Relaxed structures from a DFT study of the reaction O-H* + ZnEt2 → O-ZnEt* + C2H6 (first ligand exchange) on amorphous InGaZnO4 with 6.9 OH per nm²

They can include metastable forms and reference structures, such as a clean host or a free molecule. Learned potentials proposed many of the starting structures, and made any amorphous part.

A slab (C4Ga12H24In12O55Zn13), relaxed in r2SCAN+rVV10 with the first 49 atoms held:
120
Lattice="10.829 0 0 0.3179 10.7511 0 0 0 30" pbc="T T F"
H 6.159 1.301 6.038
H 9.985 6.903 6
O 6.706 1.677 6.732
H 1.831 8.44 6.737
O 10.09 6.826 6.95
O 8.868 9.608 7.05
H 6.772 5.285 7.134
O 2.513 8.651 7.381
H 3.297 10.146 7.561
Zn 3.717 7.121 7.902
Zn 6.086 3.032 8.03
O 6.423 4.947 7.963
O 2.601 5.678 8.016
In 7.698 0.346 8.124
Zn 0.766 6.134 8.088
Ga 9.493 8.29 8.071
O 3.888 10.652 8.162
O 5.386 7.717 8.442
O 4.489 2.702 9.114
O 0.259 7.92 9.051
O 1.716 3.176 9.243
Zn 1.709 9.127 9.236
Ga 4.83 9.322 9.173
O 7.258 2.042 9.269
In 2.622 1.39 9.402
H 9.552 5.044 9.396
O 10.501 5.272 9.447
O 6.345 10.305 9.376
O 8.415 7.617 9.45
In 3.377 4.463 9.578
In 6.727 6.307 9.645
O 9.246 10.389 9.787
O 0.994 0.127 9.881
O 3.435 8.629 10.243
In 5.629 1.426 10.6
O 8.09 4.944 10.619
O 4.987 5.459 10.582
Ga 10.218 0.599 10.681
O 9.913 2.411 10.734
Zn 8.079 2.971 10.749
In 10.23 7.105 10.838
In 7.68 9.351 10.783
In 0.573 3.853 10.89
O 3.678 0.929 11.12
O 2.184 5.177 11.183
Zn 4.381 7.154 11.381
O 6.287 7.765 11.385
O 6.467 2.804 11.964
Zn 2.419 8.977 11.968
O 0.566 8.505 11.88
O 6.585 0.075 11.971
O 1.537 2.359 12.116
O 10.397 5.533 12.212
Zn 5.67 4.577 12.297
Ga 8.676 4.972 12.439
O 8.768 8.322 12.431
O 9.961 0.347 12.52
Ga 2.896 1.192 12.859
O 3.303 7.316 12.907
Ga 7.124 7.545 13.088
Ga 10.275 9.34 13.075
O 8.906 3.294 13.206
O 7.181 5.716 13.216
In 2.302 5.431 13.277
O 3.049 10.109 13.322
In 10.756 2.176 13.449
In 6.547 1.269 13.589
O 4.254 4.601 13.666
O 4.457 1.646 13.858
Zn 4.099 8.616 14.149
O 6.003 8.48 14.206
O 1.643 1.349 14.453
O 0.988 4.063 14.537
Ga 4.718 3.226 14.762
O 1.289 6.608 14.801
O 10.811 9.638 14.813
O 7.442 0.04 15.048
O 6.594 2.949 15.014
Ga 8.4 3.341 15.015
H 1.843 7.286 15.247
Zn 1.888 10.311 15.175
O 9.741 2.104 15.442
O 8.405 7.901 15.368
O 9.124 4.93 15.533
Ga 7.072 9.175 15.545
Ga 0.225 5.342 15.749
O 2.871 8.691 15.702
Zn 9.231 0.311 15.762
In 1.524 2.559 16.107
Zn 10.335 8.406 16.199
O 3.641 3.088 16.278
Ga 8.517 6.405 16.443
H 3.671 5.906 16.459
H 3.269 8.69 16.578
O 10.313 6.678 16.942
O 1.407 0.666 17.009
H 3.872 3.677 17.017
H 6.695 1.466 17.245
O 0.922 4.255 17.195
O 6.259 8.978 17.163
O 9.977 9.997 17.34
H 4.446 7.123 17.45
H 0.634 0.42 17.535
C 3.758 6.274 17.488
H 8.34 3.356 17.625
O 7.106 6.24 17.568
H 6.651 7.102 17.628
H 6.197 9.788 17.678
H 2.768 6.655 17.769
H 0.419 4.28 18.014
H 9.319 9.909 18.036
C 7.086 1.699 18.24
Zn 6.077 4.478 18.157
C 7.521 3.165 18.335
H 7.914 1.006 18.442
C 4.265 5.205 18.459
H 3.483 4.453 18.633
H 6.296 1.471 18.963
H 7.974 3.351 19.319
H 4.39 5.66 19.452

A slab (C4Ga12H24In12O55Zn13), relaxed in r2SCAN+rVV10 with the first 49 atoms held:
120
Lattice="10.829 0 0 0.3179 10.7511 0 0 0 30" pbc="T T F"
H 6.159 1.301 6.038
H 9.985 6.903 6
O 6.706 1.677 6.732
H 1.831 8.44 6.737
O 10.09 6.826 6.95
O 8.868 9.608 7.05
H 6.772 5.285 7.134
O 2.513 8.651 7.381
H 3.297 10.146 7.561
Zn 3.717 7.121 7.902
Zn 6.086 3.032 8.03
O 6.423 4.947 7.963
O 2.601 5.678 8.016
In 7.698 0.346 8.124
Zn 0.766 6.134 8.088
Ga 9.493 8.29 8.071
O 3.888 10.652 8.162
O 5.386 7.717 8.442
O 4.489 2.702 9.114
O 0.259 7.92 9.051
O 1.716 3.176 9.243
Zn 1.709 9.127 9.236
Ga 4.83 9.322 9.173
O 7.258 2.042 9.269
In 2.622 1.39 9.402
H 9.552 5.044 9.396
O 10.501 5.272 9.447
O 6.345 10.305 9.376
O 8.415 7.617 9.45
In 3.377 4.463 9.578
In 6.727 6.307 9.645
O 9.246 10.389 9.787
O 0.994 0.127 9.881
O 3.435 8.629 10.243
In 5.629 1.426 10.6
O 8.09 4.944 10.619
O 4.987 5.459 10.582
Ga 10.218 0.599 10.681
O 9.913 2.411 10.734
Zn 8.079 2.971 10.749
In 10.23 7.105 10.838
In 7.68 9.351 10.783
In 0.573 3.853 10.89
O 3.678 0.929 11.12
O 2.184 5.177 11.183
Zn 4.381 7.154 11.381
O 6.287 7.765 11.385
O 6.467 2.804 11.964
Zn 2.419 8.977 11.968
O 0.566 8.505 11.881
O 6.588 0.076 11.972
O 1.537 2.356 12.114
O 10.397 5.536 12.211
Zn 5.67 4.575 12.298
Ga 8.676 4.976 12.437
O 8.767 8.324 12.434
O 9.962 0.347 12.52
Ga 2.894 1.19 12.859
O 3.302 7.316 12.906
Ga 7.122 7.547 13.088
Ga 10.276 9.341 13.077
O 8.908 3.301 13.205
O 7.182 5.718 13.219
In 2.3 5.43 13.277
O 3.045 10.107 13.326
In 10.758 2.179 13.449
In 6.54 1.266 13.593
O 4.253 4.601 13.665
O 4.453 1.643 13.858
O 6.001 8.486 14.2
Zn 4.096 8.613 14.15
O 1.643 1.348 14.454
O 0.986 4.064 14.531
Ga 4.715 3.225 14.76
O 1.295 6.601 14.806
O 10.803 9.64 14.818
O 6.59 2.953 15.001
Ga 8.399 3.344 15.012
O 7.417 0.049 15.076
H 1.842 7.288 15.248
Zn 1.884 10.311 15.178
O 9.742 2.104 15.432
O 8.397 7.901 15.38
O 9.126 4.919 15.56
Ga 7.062 9.171 15.552
O 2.868 8.685 15.703
Zn 9.22 0.317 15.753
Ga 0.23 5.34 15.756
In 1.52 2.56 16.106
Zn 10.321 8.418 16.212
O 3.638 3.079 16.274
H 3.674 5.83 16.477
Ga 8.521 6.405 16.453
H 3.255 8.66 16.583
O 10.319 6.686 16.94
O 1.397 0.664 17.009
H 3.881 3.649 17.024
O 0.927 4.25 17.204
O 6.256 8.945 17.17
O 9.943 10.015 17.345
H 7.895 2.761 17.361
H 4.482 7.057 17.427
H 0.626 0.422 17.54
C 3.791 6.213 17.497
O 7.125 6.221 17.591
H 6.65 7.071 17.649
H 6.035 9.756 17.635
H 2.811 6.602 17.799
H 0.34 4.206 17.967
H 9.283 9.93 18.039
Zn 6.13 4.426 18.187
C 7.629 3.163 18.349
C 4.314 5.153 18.473
H 9.23 4.645 18.553
H 3.536 4.402 18.666
H 7.279 2.281 18.899
H 9.709 3.005 19.045
C 8.878 3.726 19.033
H 4.448 5.621 19.46
H 8.68 3.992 20.074

A slab (C4Ga12H24In12O55Zn13), relaxed in r2SCAN+rVV10 with the first 49 atoms held:
120
Lattice="10.829 0 0 0.3179 10.7511 0 0 0 30" pbc="T T F"
H 6.159 1.301 6.038
H 9.985 6.903 6
O 6.706 1.677 6.732
H 1.831 8.44 6.737
O 10.09 6.826 6.95
O 8.868 9.608 7.05
H 6.772 5.285 7.134
O 2.513 8.651 7.381
H 3.297 10.146 7.561
Zn 3.717 7.121 7.902
Zn 6.086 3.032 8.03
O 6.423 4.947 7.963
O 2.601 5.678 8.016
In 7.698 0.346 8.124
Zn 0.766 6.134 8.088
Ga 9.493 8.29 8.071
O 3.888 10.652 8.162
O 5.386 7.717 8.442
O 4.489 2.702 9.114
O 0.259 7.92 9.051
O 1.716 3.176 9.243
Zn 1.709 9.127 9.236
Ga 4.83 9.322 9.173
O 7.258 2.042 9.269
In 2.622 1.39 9.402
H 9.552 5.044 9.396
O 10.501 5.272 9.447
O 6.345 10.305 9.376
O 8.415 7.617 9.45
In 3.377 4.463 9.578
In 6.727 6.307 9.645
O 9.246 10.389 9.787
O 0.994 0.127 9.881
O 3.435 8.629 10.243
In 5.629 1.426 10.6
O 8.09 4.944 10.619
O 4.987 5.459 10.582
Ga 10.218 0.599 10.681
O 9.913 2.411 10.734
Zn 8.079 2.971 10.749
In 10.23 7.105 10.838
In 7.68 9.351 10.783
In 0.573 3.853 10.89
O 3.678 0.929 11.12
O 2.184 5.177 11.183
Zn 4.381 7.154 11.381
O 6.287 7.765 11.385
O 6.467 2.804 11.964
Zn 2.419 8.977 11.968
O 0.567 8.504 11.882
O 6.584 0.075 11.972
O 1.537 2.355 12.114
O 10.398 5.536 12.213
Zn 5.673 4.578 12.294
Ga 8.677 4.973 12.439
O 8.771 8.323 12.431
O 9.961 0.346 12.521
Ga 2.893 1.189 12.86
O 3.3 7.316 12.905
Ga 7.127 7.547 13.085
Ga 10.278 9.341 13.079
O 8.905 3.295 13.202
O 7.183 5.718 13.216
In 2.303 5.428 13.276
O 3.048 10.104 13.329
In 10.755 2.178 13.449
In 6.542 1.269 13.588
O 4.255 4.605 13.66
O 4.451 1.642 13.869
Zn 4.1 8.608 14.15
O 6.003 8.482 14.196
O 1.64 1.341 14.453
O 0.971 4.06 14.525
Ga 4.715 3.23 14.757
O 1.32 6.592 14.826
O 10.82 9.636 14.818
O 6.59 2.956 14.996
Ga 8.396 3.343 15.011
O 7.437 0.045 15.052
Zn 1.901 10.298 15.182
H 1.868 7.27 15.281
O 9.736 2.107 15.44
O 8.405 7.919 15.373
O 9.113 4.936 15.528
Ga 7.059 9.181 15.542
Ga 0.212 5.342 15.742
O 2.907 8.677 15.732
Zn 9.228 0.315 15.756
In 1.527 2.557 16.1
Zn 10.326 8.416 16.211
O 3.635 3.129 16.279
Ga 8.51 6.414 16.438
H 3.352 8.727 16.585
H 3.791 3.848 16.917
O 10.306 6.681 16.936
O 1.418 0.666 17.007
O 6.185 8.98 17.129
H 6.406 1.527 17.184
O 0.924 4.259 17.165
O 9.973 10.015 17.345
H 3.639 5.668 17.382
H 0.645 0.422 17.535
H 8.137 3.334 17.609
O 7.089 6.272 17.55
H 6.627 7.134 17.585
H 6.198 9.766 17.683
H 0.561 4.355 18.049
H 9.325 9.939 18.05
Zn 5.944 4.576 18.095
C 6.8 1.727 18.182
C 7.298 3.172 18.302
C 4.19 5.467 18.313
H 7.6 0.995 18.372
H 4.484 6.471 18.65
H 6 1.522 18.899
H 2.952 3.826 19.083
H 7.743 3.326 19.295
C 3.257 4.841 19.356
H 2.343 5.427 19.506
H 3.75 4.76 20.328

A slab (C4Ga12H24In12O55Zn13), relaxed in r2SCAN+rVV10 with the first 49 atoms held:
120
Lattice="10.829 0 0 0.3179 10.7511 0 0 0 30" pbc="T T F"
H 6.159 1.301 6.038
H 9.985 6.903 6
O 6.706 1.677 6.732
H 1.832 8.44 6.737
O 10.09 6.826 6.95
O 8.868 9.608 7.05
H 6.772 5.285 7.134
O 2.513 8.651 7.381
H 3.297 10.146 7.561
Zn 3.717 7.121 7.902
Zn 6.086 3.032 8.03
O 6.423 4.947 7.963
O 2.601 5.678 8.016
In 7.698 0.346 8.124
Zn 0.766 6.134 8.088
Ga 9.493 8.29 8.071
O 3.888 10.652 8.162
O 5.386 7.717 8.442
O 4.489 2.702 9.114
O 0.259 7.92 9.051
O 1.716 3.176 9.243
Zn 1.709 9.127 9.236
Ga 4.83 9.322 9.173
O 7.258 2.042 9.269
In 2.622 1.39 9.402
H 9.552 5.044 9.396
O 10.501 5.272 9.447
O 8.415 7.617 9.45
O 6.345 10.305 9.376
In 3.377 4.463 9.578
In 6.727 6.307 9.645
O 9.246 10.39 9.787
O 0.994 0.127 9.881
O 3.435 8.628 10.243
In 5.629 1.426 10.6
O 8.09 4.944 10.619
O 4.987 5.459 10.582
Ga 10.218 0.599 10.681
O 9.913 2.411 10.734
Zn 8.079 2.971 10.749
In 10.23 7.105 10.838
In 7.68 9.351 10.783
In 0.573 3.853 10.89
O 3.678 0.929 11.12
O 2.184 5.177 11.183
Zn 4.381 7.154 11.381
O 6.286 7.765 11.385
O 6.467 2.804 11.964
Zn 2.419 8.978 11.968
O 0.567 8.505 11.88
O 6.584 0.076 11.968
O 1.538 2.358 12.114
O 10.395 5.534 12.212
Zn 5.669 4.576 12.301
Ga 8.675 4.972 12.438
O 8.772 8.322 12.426
O 9.96 0.347 12.519
Ga 2.893 1.186 12.861
O 3.304 7.314 12.907
Ga 7.13 7.546 13.089
Ga 10.277 9.34 13.077
O 8.904 3.298 13.212
O 7.181 5.717 13.216
In 2.305 5.425 13.279
O 3.056 10.099 13.329
In 10.753 2.179 13.443
In 6.547 1.277 13.581
O 4.252 4.595 13.665
O 4.454 1.636 13.861
O 6.013 8.488 14.205
Zn 4.109 8.605 14.151
O 1.63 1.331 14.445
O 0.967 4.057 14.53
Ga 4.702 3.217 14.764
O 1.322 6.585 14.825
O 10.825 9.635 14.813
O 7.468 0.056 15.022
O 6.585 2.957 14.995
Ga 8.393 3.346 15.02
Zn 1.907 10.288 15.175
H 1.872 7.264 15.275
O 8.417 7.906 15.347
O 9.747 2.118 15.449
Ga 7.097 9.195 15.526
O 9.106 4.932 15.561
O 2.906 8.666 15.725
Zn 9.249 0.32 15.752
Ga 0.219 5.337 15.751
In 1.485 2.536 16.1
Zn 10.342 8.416 16.206
O 3.602 3.073 16.266
Ga 8.523 6.428 16.454
H 3.315 8.68 16.597
H 4.025 6.069 16.688
H 3.755 3.777 16.92
O 10.325 6.686 16.935
O 1.394 0.639 16.999
H 6.318 1.63 17.185
O 0.89 4.231 17.194
O 6.317 9.058 17.163
O 9.948 10.007 17.34
H 0.635 0.385 17.541
O 7.138 6.374 17.617
H 6.725 7.26 17.643
H 6.217 9.895 17.627
H 7.998 3.474 17.652
C 4.098 5.716 17.729
Zn 5.811 4.743 17.939
H 3.192 5.121 17.893
H 0.386 4.259 18.012
H 9.269 9.917 18.015
C 6.653 1.867 18.198
C 7.121 3.323 18.301
H 7.453 1.155 18.454
H 4.796 7.649 18.509
H 3.045 7.451 18.558
C 4 6.922 18.678
H 5.818 1.668 18.875
H 7.504 3.516 19.312
H 4.055 6.619 19.726

A slab (C2Ga12H18In12O55Zn13), relaxed in r2SCAN+rVV10 with the first 49 atoms held:
112
Lattice="10.829 0 0 0.3179 10.7511 0 0 0 30" pbc="T T F"
H 6.159 1.301 6.038
H 9.985 6.903 6
O 6.706 1.677 6.732
H 1.831 8.44 6.737
O 10.09 6.826 6.95
O 8.868 9.608 7.05
H 6.772 5.285 7.134
O 2.513 8.651 7.381
H 3.297 10.146 7.561
Zn 3.717 7.121 7.902
Zn 6.086 3.032 8.03
O 6.423 4.947 7.963
O 2.601 5.678 8.016
In 7.698 0.346 8.124
Zn 0.766 6.134 8.088
Ga 9.493 8.29 8.071
O 3.888 10.652 8.162
O 5.386 7.717 8.442
O 4.489 2.702 9.114
O 0.259 7.92 9.051
O 1.716 3.176 9.243
Zn 1.709 9.127 9.236
Ga 4.83 9.322 9.173
O 7.258 2.042 9.269
In 2.622 1.39 9.402
H 9.552 5.044 9.396
O 10.501 5.272 9.447
O 6.345 10.305 9.376
O 8.415 7.617 9.45
In 3.377 4.463 9.578
In 6.727 6.307 9.645
O 9.246 10.389 9.787
O 0.994 0.127 9.881
O 3.435 8.629 10.243
In 5.629 1.426 10.6
O 8.09 4.944 10.619
O 4.987 5.459 10.582
Ga 10.218 0.599 10.681
O 9.913 2.411 10.734
Zn 8.079 2.971 10.749
In 10.23 7.105 10.838
In 7.68 9.351 10.783
In 0.573 3.853 10.89
O 3.678 0.929 11.12
O 2.184 5.177 11.183
Zn 4.381 7.154 11.381
O 6.287 7.765 11.385
O 6.467 2.804 11.964
Zn 2.419 8.977 11.968
O 0.565 8.499 11.889
O 6.574 0.069 11.975
O 1.534 2.336 12.089
O 10.396 5.541 12.215
Zn 5.661 4.57 12.297
Ga 8.68 4.966 12.44
O 9.964 0.338 12.525
O 8.769 8.312 12.476
Ga 2.897 1.204 12.861
O 3.321 7.337 12.909
Ga 7.112 7.523 13.054
Ga 10.29 9.339 13.098
O 8.892 3.285 13.198
O 7.18 5.705 13.207
In 2.29 5.452 13.294
O 3.06 10.11 13.316
In 10.756 2.188 13.438
In 6.572 1.281 13.59
O 4.259 4.611 13.668
O 4.465 1.651 13.869
Zn 4.172 8.673 14.065
O 6.058 8.426 14.225
O 1.628 1.313 14.432
O 0.942 4.015 14.473
Ga 4.732 3.238 14.767
O 10.83 9.584 14.848
O 7.509 0.016 14.993
O 6.609 2.944 15.021
Ga 8.412 3.385 15.016
O 1.496 6.54 14.967
Zn 1.918 10.267 15.18
O 9.743 2.13 15.453
O 9.123 5.005 15.47
Ga 6.976 9.255 15.602
Zn 9.27 0.315 15.737
Ga 0.229 5.352 15.683
O 3.199 8.84 15.829
O 8.275 8.014 15.931
In 1.492 2.537 16.074
O 3.608 3.146 16.263
Zn 2.807 6.897 16.279
Zn 10.278 8.433 16.317
H 3.906 9.2 16.411
Ga 8.537 6.332 16.65
O 5.665 9.637 16.821
H 3.696 3.901 16.862
O 1.448 0.643 16.983
O 10.369 6.661 16.956
O 0.899 4.231 17.148
H 5.703 10.553 17.112
H 4.73 5.572 17.215
O 10.067 10.108 17.383
H 0.679 0.38 17.509
C 3.878 6.079 17.688
O 7.346 5.608 17.766
H 0.386 4.262 17.96
H 9.422 10.057 18.092
H 3.259 5.309 18.165
H 6.751 6.25 18.162
H 5.035 7.822 18.322
C 4.408 7.039 18.756
H 3.596 7.547 19.28
H 4.994 6.513 19.52

A slab (C2Ga12H18In12O55Zn13), relaxed in r2SCAN+rVV10 with the first 49 atoms held:
112
Lattice="10.829 0 0 0.3179 10.7511 0 0 0 30" pbc="T T F"
H 6.159 1.301 6.038
H 9.985 6.903 6
O 6.706 1.677 6.732
H 1.831 8.44 6.737
O 10.09 6.826 6.95
O 8.868 9.608 7.05
H 6.772 5.285 7.134
O 2.513 8.651 7.381
H 3.297 10.146 7.561
Zn 3.717 7.121 7.902
Zn 6.086 3.032 8.03
O 6.423 4.947 7.963
O 2.601 5.678 8.016
In 7.698 0.346 8.124
Zn 0.766 6.134 8.088
Ga 9.493 8.29 8.071
O 3.888 10.652 8.162
O 5.386 7.717 8.442
O 4.489 2.702 9.114
O 0.259 7.92 9.051
O 1.716 3.176 9.243
Zn 1.709 9.127 9.236
Ga 4.83 9.322 9.173
O 7.258 2.042 9.269
In 2.622 1.39 9.402
H 9.552 5.044 9.396
O 10.501 5.272 9.447
O 6.345 10.305 9.376
O 8.415 7.617 9.45
In 3.377 4.463 9.578
In 6.727 6.307 9.645
O 9.246 10.389 9.787
O 0.994 0.127 9.881
O 3.435 8.629 10.243
In 5.629 1.426 10.6
O 8.09 4.944 10.619
O 4.987 5.459 10.582
Ga 10.218 0.599 10.681
O 9.913 2.411 10.734
Zn 8.079 2.971 10.749
In 10.23 7.105 10.838
In 7.68 9.351 10.783
In 0.573 3.853 10.89
O 3.678 0.929 11.12
O 2.184 5.177 11.183
Zn 4.381 7.154 11.381
O 6.287 7.765 11.385
O 6.467 2.804 11.964
Zn 2.419 8.977 11.968
O 0.565 8.503 11.886
O 6.581 0.073 11.974
O 1.532 2.317 12.088
O 10.393 5.541 12.207
Zn 5.674 4.574 12.291
Ga 8.675 4.977 12.435
O 9.965 0.341 12.526
O 8.765 8.325 12.45
Ga 2.891 1.196 12.867
O 3.307 7.325 12.91
Ga 7.113 7.547 13.078
Ga 10.283 9.337 13.092
O 8.905 3.29 13.181
O 7.179 5.719 13.213
In 2.308 5.439 13.261
O 3.026 10.116 13.335
In 10.767 2.176 13.443
In 6.537 1.26 13.598
O 4.258 4.608 13.655
O 4.45 1.647 13.88
O 6.005 8.478 14.202
Zn 4.094 8.629 14.158
O 0.963 4.061 14.404
O 1.647 1.381 14.491
Ga 4.718 3.24 14.762
O 1.238 6.625 14.765
O 10.809 9.622 14.842
O 6.593 2.942 15.012
Ga 8.391 3.351 14.98
O 7.436 0.039 15.066
H 1.786 7.277 15.25
Zn 1.889 10.332 15.206
O 9.731 2.124 15.439
O 9.101 4.966 15.461
O 8.393 7.926 15.48
Ga 0.192 5.297 15.63
Ga 7.033 9.184 15.571
Zn 9.239 0.318 15.744
O 2.895 8.698 15.737
In 1.466 2.62 16.139
O 3.616 3.197 16.276
Zn 10.264 8.418 16.254
Ga 8.448 6.37 16.467
H 3.369 8.763 16.573
H 3.722 3.954 16.863
O 1.4 0.703 17.02
O 10.292 6.643 16.976
O 0.847 4.335 17.125
O 6.08 9.057 17.112
O 9.944 10.03 17.367
H 0.658 0.456 17.587
O 7.096 6.039 17.578
H 5.964 9.898 17.562
H 6.614 6.863 17.733
H 9.281 9.954 18.058
Zn 0.235 5.422 18.522
H 10.273 8.137 19.672
H 8.847 7.11 19.795
C 10.713 6.091 20.296
C 9.814 7.331 20.253
H 0.833 6.32 20.788
H 10.246 5.3 20.889
H 9.619 7.723 21.256

A slab (C2Ga12H18In12O55Zn13), relaxed in r2SCAN+rVV10 with the first 49 atoms held:
112
Lattice="10.829 0 0 0.3179 10.7511 0 0 0 30" pbc="T T F"
H 6.159 1.301 6.038
H 9.985 6.903 6
O 6.706 1.677 6.732
H 1.831 8.44 6.737
O 10.09 6.826 6.95
O 8.868 9.608 7.05
H 6.772 5.285 7.134
O 2.513 8.651 7.381
H 3.297 10.146 7.561
Zn 3.717 7.121 7.902
Zn 6.086 3.032 8.03
O 6.423 4.947 7.963
O 2.601 5.678 8.016
In 7.698 0.346 8.124
Zn 0.766 6.134 8.088
Ga 9.493 8.29 8.071
O 3.888 10.652 8.162
O 5.386 7.717 8.442
O 4.489 2.702 9.114
O 0.259 7.92 9.051
O 1.716 3.176 9.243
Zn 1.709 9.127 9.236
Ga 4.83 9.322 9.173
O 7.258 2.042 9.269
In 2.622 1.39 9.402
H 9.552 5.044 9.396
O 10.501 5.272 9.447
O 6.345 10.305 9.376
O 8.415 7.617 9.45
In 3.377 4.463 9.578
In 6.727 6.307 9.645
O 9.246 10.389 9.787
O 0.994 0.127 9.881
O 3.435 8.629 10.243
In 5.629 1.426 10.6
O 8.09 4.944 10.619
O 4.987 5.459 10.582
Ga 10.218 0.599 10.681
O 9.913 2.411 10.734
Zn 8.079 2.971 10.749
In 10.23 7.105 10.838
In 7.68 9.351 10.783
In 0.573 3.853 10.89
O 3.678 0.929 11.12
O 2.184 5.177 11.183
Zn 4.381 7.154 11.381
O 6.287 7.765 11.385
O 6.467 2.804 11.964
Zn 2.419 8.977 11.968
O 0.564 8.503 11.885
O 6.583 0.074 11.975
O 1.532 2.317 12.089
O 10.393 5.541 12.207
Zn 5.674 4.574 12.291
Ga 8.675 4.978 12.435
O 9.964 0.341 12.525
O 8.765 8.324 12.45
Ga 2.89 1.196 12.867
O 3.306 7.325 12.91
Ga 7.113 7.547 13.078
Ga 10.284 9.337 13.092
O 8.905 3.291 13.18
O 7.179 5.72 13.213
In 2.307 5.44 13.261
O 3.026 10.117 13.335
In 10.766 2.176 13.444
In 6.535 1.259 13.599
O 4.258 4.61 13.654
O 4.449 1.649 13.879
O 6.004 8.476 14.202
Zn 4.093 8.629 14.159
O 0.963 4.061 14.405
O 1.647 1.382 14.491
Ga 4.719 3.241 14.76
O 1.236 6.625 14.766
O 10.809 9.624 14.841
O 6.592 2.944 15.011
Ga 8.39 3.352 14.979
O 7.43 0.039 15.071
Zn 1.89 10.333 15.207
H 1.786 7.276 15.251
O 9.728 2.123 15.437
O 9.1 4.966 15.463
O 8.394 7.926 15.479
Ga 0.19 5.296 15.63
Ga 7.03 9.181 15.571
Zn 9.236 0.317 15.745
O 2.896 8.699 15.739
In 1.469 2.622 16.139
O 3.618 3.199 16.276
Zn 10.266 8.418 16.252
Ga 8.449 6.371 16.469
H 3.375 8.77 16.572
H 3.734 3.947 16.873
O 1.401 0.706 17.021
O 10.293 6.644 16.975
O 0.846 4.336 17.125
O 6.067 9.04 17.106
O 9.95 10.03 17.364
H 0.656 0.46 17.584
O 7.094 6.048 17.579
H 5.989 9.865 17.592
H 6.605 6.871 17.719
H 9.304 9.955 18.071
Zn 0.258 5.436 18.52
H 10.564 8.217 19.668
H 9.039 7.342 19.759
C 10.016 7.461 20.235
C 10.779 6.134 20.288
H 0.91 6.261 20.795
H 10.223 5.394 20.87
H 9.843 7.866 21.237

A slab (C2Ga12H18In12O55Zn13), relaxed in r2SCAN+rVV10 with the first 49 atoms held:
112
Lattice="10.829 0 0 0.3179 10.7511 0 0 0 30" pbc="T T F"
H 6.159 1.301 6.038
H 9.985 6.903 6
O 6.706 1.677 6.732
H 1.832 8.44 6.737
O 10.09 6.826 6.95
O 8.868 9.608 7.05
H 6.772 5.285 7.134
O 2.513 8.651 7.381
H 3.297 10.146 7.561
Zn 3.717 7.121 7.902
Zn 6.086 3.032 8.03
O 6.423 4.947 7.963
O 2.601 5.678 8.016
In 7.698 0.346 8.124
Zn 0.766 6.134 8.088
Ga 9.493 8.29 8.071
O 3.888 10.652 8.162
O 5.386 7.717 8.442
O 4.489 2.702 9.114
O 0.259 7.92 9.051
O 1.716 3.176 9.243
Zn 1.709 9.127 9.236
Ga 4.83 9.322 9.173
O 7.258 2.042 9.269
In 2.622 1.39 9.402
H 9.552 5.044 9.396
O 10.501 5.272 9.447
O 8.415 7.617 9.45
O 6.345 10.305 9.376
In 3.377 4.463 9.578
In 6.727 6.307 9.645
O 9.246 10.39 9.787
O 0.994 0.127 9.881
O 3.435 8.628 10.243
In 5.629 1.426 10.6
O 8.09 4.944 10.619
O 4.987 5.459 10.582
Ga 10.218 0.599 10.681
O 9.913 2.411 10.734
Zn 8.079 2.971 10.749
In 10.23 7.105 10.838
In 7.68 9.351 10.783
In 0.573 3.853 10.89
O 3.678 0.929 11.12
O 2.184 5.177 11.183
Zn 4.381 7.154 11.381
O 6.286 7.765 11.385
O 6.467 2.804 11.964
Zn 2.419 8.978 11.968
O 0.565 8.503 11.885
O 6.582 0.073 11.974
O 1.533 2.317 12.089
O 10.393 5.54 12.207
Zn 5.673 4.574 12.291
Ga 8.675 4.977 12.435
O 8.766 8.324 12.449
O 9.965 0.342 12.526
Ga 2.891 1.196 12.867
O 3.307 7.325 12.91
Ga 7.114 7.547 13.078
Ga 10.283 9.337 13.09
O 8.904 3.289 13.181
O 7.179 5.719 13.212
In 2.308 5.44 13.261
O 3.026 10.117 13.335
In 10.768 2.178 13.444
In 6.538 1.259 13.598
O 4.258 4.607 13.655
O 4.451 1.646 13.881
O 6.005 8.478 14.201
Zn 4.094 8.63 14.158
O 0.962 4.061 14.405
O 1.649 1.382 14.492
Ga 4.718 3.239 14.762
O 1.239 6.625 14.766
O 10.81 9.624 14.84
O 6.592 2.94 15.013
Ga 8.39 3.349 14.98
O 7.435 0.039 15.068
Zn 1.89 10.332 15.206
H 1.789 7.275 15.251
O 9.73 2.123 15.439
O 9.101 4.963 15.463
O 8.396 7.924 15.468
Ga 0.191 5.296 15.631
Ga 7.036 9.181 15.569
Zn 9.239 0.316 15.745
O 2.895 8.697 15.737
In 1.467 2.619 16.141
Zn 10.269 8.414 16.247
O 3.616 3.199 16.276
Ga 8.447 6.371 16.463
H 3.371 8.765 16.573
H 3.72 3.958 16.86
O 1.399 0.701 17.02
O 10.292 6.642 16.972
O 0.848 4.335 17.126
O 6.084 9.042 17.111
O 9.949 10.024 17.363
H 0.656 0.453 17.585
O 7.091 6.051 17.572
H 5.994 9.874 17.583
H 6.607 6.877 17.715
H 9.297 9.946 18.065
Zn 0.23 5.419 18.521
H 8.917 7.238 19.72
H 10.407 8.175 19.676
C 9.875 7.393 20.223
C 10.691 6.098 20.286
H 0.805 6.262 20.814
H 10.154 5.334 20.855
H 9.659 7.783 21.223
